Relaxed structures from a DFT study of one Br atom on free-standing monolayer h-BN with a single B vacancy

They can include metastable forms, forms that only their symmetry keeps from distorting, and reference structures, such as a clean host or a free molecule. Many lattices were held, and may come from another functional. Learned potentials proposed many of the starting structures, and made any amorphous part.

A sheet (35 B, 1 Br and 36 N atoms), relaxed in r2SCAN+rVV10:
72
Lattice="14.9898 0 0 -7.4949 12.9816 0 0 0 14" pbc="T T F"
N 0.021 1.581 5.729
N 6.136 12.173 5.741
B 12.484 0.007 5.897
N 12.488 1.443 5.945
B 13.73 2.166 5.887
N -1.255 3.618 5.947
B 9.985 0.002 6.016
N 9.988 1.445 6.038
B 11.238 2.165 6.008
N 11.237 3.608 6.029
B 0.001 4.326 6.019
B 12.485 4.332 6.001
N -2.502 5.774 6.042
N 0 5.769 6.049
B -1.25 6.491 6.047
B 3.748 10.817 6.034
N 3.734 12.258 5.963
B 7.491 0.001 6.113
N 7.49 1.443 6.144
B 1.263 2.144 6.125
B 8.74 2.165 6.106
N 1.251 3.604 6.098
N 8.741 3.607 6.139
B 9.989 4.329 6.099
N 2.497 5.769 6.15
N 9.989 5.772 6.132
B 1.248 6.49 6.096
B 11.239 6.493 6.099
N -3.75 7.935 6.131
N -1.251 7.933 6.07
N 1.248 7.933 6.088
B -2.499 8.654 6.115
B -0.001 8.654 6.075
B 2.498 8.654 6.104
N -0.001 10.097 6.079
N 2.498 10.096 6.064
N 4.999 10.095 6.109
B -1.25 10.818 6.122
B 1.248 10.818 6.062
B 6.269 10.815 6.133
N -1.253 12.261 6.142
N 1.243 12.261 6.059
B 4.997 0.001 6.229
B 6.242 2.164 6.214
N 3.744 3.602 6.237
N 6.243 3.606 6.222
B 2.498 4.325 6.17
B 4.994 4.326 6.225
B 7.492 4.328 6.195
N 4.995 5.77 6.211
N 7.493 5.771 6.221
B 3.746 6.491 6.178
B 6.245 6.493 6.226
B 8.741 6.493 6.208
N 3.747 7.934 6.156
N 6.247 7.937 6.24
B 4.997 8.654 6.177
B 9.992 8.653 6.223
N -2.498 10.096 6.158
N 4.992 1.442 6.275
B 3.74 2.161 6.315
N 8.742 7.936 6.272
B 7.493 8.661 6.317
N -4.992 10.094 6.305
B -3.742 10.814 6.267
N -3.743 12.257 6.307
N 2.489 1.432 6.413
N 7.499 10.108 6.418
B 2.528 0 6.56
B -6.231 10.791 6.561
N -6.111 12.182 6.937
Br -7.252 12.844 8.271

A sheet (35 B, 1 Br and 36 N atoms), relaxed in r2SCAN+rVV10:
72
Lattice="14.9898 0 0 -7.4949 12.9816 0 0 0 14" pbc="T T F"
N 6.237 12.256 5.992
N 1.238 7.925 6.133
N 3.738 7.927 6.144
B -0.009 8.65 6.137
B 2.49 8.651 6.113
N -0.014 10.092 6.132
N 2.482 10.088 6.082
N 4.982 10.087 6.116
B 1.241 10.813 6.113
B 3.74 10.815 6.087
B 6.221 10.877 6.136
N 1.239 12.256 6.144
N 3.731 12.254 6.116
B 5.034 12.933 6.136
N 7.491 1.442 6.234
N 9.992 1.438 6.204
B 8.747 2.16 6.221
N 8.742 3.604 6.242
B 9.992 4.323 6.245
N -2.504 5.764 6.211
N -0.006 5.762 6.239
N 2.495 5.766 6.234
N 4.994 5.768 6.234
N 7.492 5.77 6.242
N 9.989 5.768 6.229
B -1.257 6.486 6.198
B 1.243 6.487 6.199
B 3.745 6.493 6.201
B 6.243 6.497 6.222
B 8.739 6.493 6.244
B 11.235 6.488 6.21
N -3.756 7.932 6.211
N -1.26 7.928 6.161
N 6.241 7.936 6.204
B -2.507 8.651 6.198
B 4.987 8.662 6.155
N -2.509 10.096 6.239
B -1.256 10.816 6.198
N -1.255 12.261 6.233
B 0 12.98 6.201
B 2.499 12.971 6.156
B 11.247 2.147 6.286
B 6.249 2.166 6.311
N 6.245 3.607 6.296
N 11.241 3.598 6.279
B 4.999 4.33 6.31
B 7.496 4.329 6.255
B 12.483 4.322 6.276
N 8.736 7.937 6.278
B 7.482 8.668 6.285
B 9.984 8.651 6.275
B 5.008 0.004 6.361
N 4.996 1.445 6.416
N 12.494 1.423 6.385
N -1.252 3.603 6.383
N 3.749 3.605 6.416
B -0.006 4.329 6.367
B 2.507 4.336 6.362
N -5.002 10.097 6.382
N 7.478 10.11 6.384
B -3.75 10.813 6.367
B 3.758 2.171 6.549
N 1.257 3.617 6.461
N -3.735 12.263 6.46
B 13.686 2.169 6.584
B 8.721 10.769 6.583
B 2.571 -0.001 6.8
N 2.511 1.451 6.82
B 1.284 2.229 6.801
N -0.017 1.647 7.085
N -6.078 12.144 7.084
Br 0.158 0.092 8.008

A sheet (35 B, 1 Br and 36 N atoms), relaxed in r2SCAN+rVV10:
72
Lattice="14.9898 0 0 -7.4949 12.9816 0 0 0 14" pbc="T T F"
N 5.994 12.119 5.842
B 6.154 10.76 6.24
B 4.944 12.934 6.45
N 4.939 10.036 6.491
N 7.471 10.109 6.503
B 3.709 10.792 6.601
N 3.694 12.245 6.605
N 6.24 7.919 6.71
B 4.973 8.621 6.696
B 7.484 8.655 6.65
B 8.747 10.765 6.745
N 8.739 7.93 6.763
B 9.997 8.637 6.817
N -4.986 10.078 6.829
N 2.474 10.085 6.8
B 2.484 12.974 6.845
N 10.026 1.433 6.935
N 7.5 5.762 6.914
N 10 5.758 6.948
B 6.249 6.483 6.879
B 8.747 6.483 6.869
N -3.747 7.927 6.915
N 3.734 7.918 6.877
B 2.487 8.647 6.898
B 1.237 10.815 6.919
N 1.24 12.258 6.95
Br 14.828 0.097 6.989
N 12.592 1.383 7.006
B 11.305 2.127 7.011
B 8.769 2.156 7.015
N 8.759 3.597 7.014
B 7.506 4.321 7.015
B 10.012 4.309 7.014
N 5.002 5.768 7.021
B -3.746 6.487 6.975
B 3.75 6.491 7.025
N -1.255 7.94 7.046
N 1.242 7.938 7.028
B -2.503 8.656 6.986
B -0.007 8.658 7.027
N -2.503 10.099 7.021
N -0.009 10.099 7.005
B -3.748 10.818 7.014
N -6.096 12.178 6.989
B 7.499 0.001 7.062
N 7.508 1.443 7.083
N 6.256 3.606 7.117
N 11.268 3.582 7.091
N -2.501 5.779 7.091
B -1.253 6.502 7.129
B -1.253 10.821 7.058
N -1.244 12.263 7.123
B 5.014 0.006 7.212
B 6.255 2.165 7.161
B -2.499 4.343 7.188
B 5.005 4.33 7.157
N 2.505 5.79 7.175
B 1.25 6.505 7.156
N -3.726 12.26 7.192
B 2.546 0.025 7.258
N 4.998 1.449 7.263
N 3.757 3.619 7.325
B 2.517 4.365 7.345
N -0.002 5.796 7.251
B 3.743 2.174 7.373
N -1.264 3.657 7.425
B 0.002 4.372 7.438
N 2.476 1.456 7.508
N 1.274 3.685 7.541
B -1.235 2.228 7.564
B 1.254 2.269 7.774
N -0.002 1.719 8.158

A sheet (35 B and 36 N atoms, net moment 1 μB), relaxed in r2SCAN+rVV10:
71
Lattice="14.9898 0 0 -7.4949 12.9816 0 0 0 14" pbc="T T F"
N 0.02 1.587 6.828
N 6.13 12.17 6.825
B 12.491 0.011 7.001
N 2.517 1.459 7.04
B 1.281 2.178 6.973
B 13.73 2.158 7.005
N -1.246 3.614 7.049
N 1.259 3.628 7.011
B 0.003 4.335 7.039
B 2.509 4.337 7.041
B 4.993 8.64 7.035
N 4.982 10.076 7.002
N 7.489 10.071 7.035
B 3.742 10.81 7.03
B 6.249 10.782 6.967
N 3.741 12.253 7.041
B 2.493 0.032 7.091
B 4.995 0.005 7.123
B 7.494 -0.001 7.124
N 5.004 1.446 7.113
N 7.498 1.441 7.133
N 9.996 1.44 7.123
N 12.491 1.442 7.073
B 3.762 2.174 7.073
B 6.252 2.164 7.122
B 8.748 2.161 7.136
B 11.243 2.162 7.116
N 3.756 3.613 7.061
N 6.251 3.605 7.115
N 8.748 3.603 7.143
N 11.245 3.604 7.127
B -2.498 4.328 7.098
B 5.004 4.329 7.086
B 7.5 4.324 7.126
B 9.996 4.324 7.138
N -2.498 5.771 7.114
N -0.001 5.776 7.071
N 2.499 5.776 7.057
N 4.998 5.768 7.077
N 7.498 5.764 7.114
N 9.996 5.766 7.136
B -3.748 6.491 7.129
B -1.25 6.494 7.099
B 1.248 6.494 7.067
B 3.749 6.489 7.063
B 6.248 6.483 7.084
B 8.746 6.484 7.122
N -3.75 7.935 7.131
N -1.253 7.936 7.111
N 1.245 7.935 7.076
N 3.742 7.928 7.053
N 6.243 7.921 7.055
N 8.744 7.925 7.111
B 7.493 8.636 7.068
B -2.502 8.657 7.125
B -0.004 8.656 7.097
B 2.494 8.652 7.062
B 9.987 8.652 7.123
N -5.002 10.097 7.119
N -2.504 10.1 7.128
N -0.005 10.098 7.107
N 2.492 10.093 7.063
B -3.755 10.822 7.126
B -1.254 10.819 7.122
B 1.245 10.816 7.092
B 8.713 10.806 7.089
N -3.751 12.263 7.119
N -1.253 12.261 7.128
N 1.247 12.258 7.106
B 2.497 12.98 7.091
N -6.163 12.211 7.175
